Relaxed point defects in BaCd4Al12Se8TeS12 (Fmm2)

Each is one defect in a periodic cell, named by the atoms that it adds and removes. Nearby atoms may have rearranged, and its site needn't be the most stable one. Unless it was free, the lattice is the bulk crystal's, which may come from another functional.

One Cd vacancy (Al24Ba2Cd7S24Se16Te2), relaxed in r2SCAN:
75
Lattice="0 0 -10.765 -11.5471 0 5.3825 0 15.3991 10.765" pbc="T T T"
Ba -0.097 -0.001 -10.238
S -1.806 1.886 -8.075
Se -8.053 -0.001 -5.484
Se -3.823 3.764 -5.24
Te -0.135 -0.001 -5.137
Ba -0.009 7.699 -4.774
Al -5.736 3.898 -3.777
Al -1.904 3.823 -3.718
Cd -6.515 -0.001 -3.435
S -9.692 1.864 -2.672
S -1.819 5.791 -2.685
S -1.819 9.606 -2.685
S -1.918 1.968 -2.504
S -5.702 5.712 -2.489
S -5.752 2.101 -2.399
Al -11.536 1.994 -1.404
Al -7.638 5.726 -1.359
Al -3.758 1.962 -1.312
Se -7.821 7.699 0.01
Se -3.738 -0.001 0.066
Se -11.54 3.934 0.115
Se -7.658 3.802 0.152
Se -3.834 3.915 0.168
Se -3.834 11.482 0.168
Cd -8.927 -0.001 0.784
Cd -6.293 -0.001 1.04
Cd -2.719 7.698 0.978
Cd -5.351 7.699 1.092
Al -1.904 3.83 1.646
Al -9.605 3.89 1.604
Al -1.904 11.567 1.646
Al -5.749 3.843 1.672
Al -5.75 11.554 1.672
S -9.688 5.818 2.694
S -9.688 9.578 2.694
S -1.806 13.512 2.69
S -9.584 2.021 2.824
S -5.742 1.968 2.894
S -5.787 5.693 2.925
S -1.929 5.704 2.872
S -5.788 9.705 2.925
S -1.929 9.693 2.872
S -5.742 13.43 2.893
Al -11.526 5.616 3.92
Al -11.526 9.781 3.92
Al -7.684 2.023 3.98
Al -3.843 5.718 4.034
Al -3.843 9.68 4.034
Al -7.685 13.374 3.98
Se -3.675 7.699 5.401
Se -11.517 3.758 5.519
Se -7.68 3.901 5.541
Te -11.532 7.698 5.51
Se -7.68 11.496 5.541
Se -11.517 11.638 5.519
Se -3.823 11.633 5.525
Cd -8.802 7.699 6.354
Cd -6.167 7.699 6.429
Al -9.601 3.813 7.039
Al -5.736 11.499 6.988
Al -9.601 11.584 7.039
Al -1.904 11.574 7.047
S -9.692 13.533 8.092
S -9.558 5.693 8.252
S -9.558 9.704 8.252
S -5.702 9.685 8.276
S -1.918 13.429 8.261
S -5.752 13.296 8.366
Al -7.638 9.671 9.406
Al -11.536 13.403 9.361
Al -3.758 13.435 9.454
Se -11.541 11.463 10.879
Se -7.658 11.595 10.916
Al -9.605 11.507 12.369
S -9.584 13.375 13.589
